Relaxed structures from a DFT study of one Rh atom on free-standing monolayer h-BN with a single B vacancy, at 2% biaxial tension

They can include metastable forms and reference structures, such as a clean host or a free molecule. Learned potentials proposed many of the starting structures, and made any amorphous part.

A slab (B35N36Rh, net moment 2 μB), relaxed in r2SCAN+rVV10:
72
Lattice="15.2964 0 0 -7.6482 13.247 0 0 0 14" pbc="T T F"
N -1.274 8.097 6.346
N 1.271 8.097 6.345
B -0.001 8.832 6.345
N -0.001 10.301 6.346
B 5.119 0.001 6.385
B 7.647 0.002 6.363
B 10.175 0.001 6.382
N 5.104 1.474 6.407
N 7.647 1.473 6.376
N 10.189 1.474 6.405
B 3.829 2.212 6.449
B 6.375 2.211 6.389
B 8.919 2.211 6.388
B 11.464 2.212 6.447
N -1.289 3.719 6.405
N 1.286 3.719 6.406
N 3.828 3.685 6.407
N 6.374 3.681 6.39
N 8.92 3.681 6.39
N 11.466 3.685 6.405
B -0.001 4.438 6.389
B 2.559 4.434 6.384
B 5.101 4.417 6.389
B 7.647 4.416 6.388
B 10.193 4.417 6.388
B 12.734 4.434 6.384
N -2.554 5.898 6.359
N -0.001 5.902 6.356
N 2.551 5.898 6.359
N 5.099 5.887 6.376
N 7.647 5.886 6.39
N 10.195 5.887 6.376
B -1.277 6.63 6.352
B 1.274 6.63 6.352
B 3.824 6.623 6.363
B 6.373 6.62 6.388
B 8.921 6.62 6.388
B 11.47 6.623 6.364
N -3.818 8.088 6.36
N 3.816 8.088 6.358
N 6.37 8.089 6.405
N 8.923 8.089 6.406
B -2.546 8.827 6.352
B 2.543 8.827 6.351
B 5.087 8.813 6.382
B 7.647 8.824 6.447
B 10.206 8.813 6.384
N -5.073 10.273 6.406
N -2.538 10.296 6.357
N 2.536 10.296 6.355
N 5.07 10.273 6.403
B -3.806 11.028 6.39
B -1.27 11.037 6.352
B 1.267 11.037 6.351
B 3.803 11.028 6.387
N -3.785 12.503 6.407
N -1.266 12.509 6.36
N 1.263 12.509 6.358
N 3.783 12.503 6.403
N 2.558 1.478 6.544
N 12.736 1.478 6.542
N 7.647 10.292 6.542
B -1.297 2.262 6.552
B 1.294 2.262 6.553
B -6.339 10.994 6.552
B 6.336 10.994 6.551
B -5.043 13.239 6.553
B 5.04 13.239 6.55
N -0.001 1.663 6.744
N -6.21 12.416 6.745
N 6.207 12.416 6.743
Rh 15.294 0 7.655
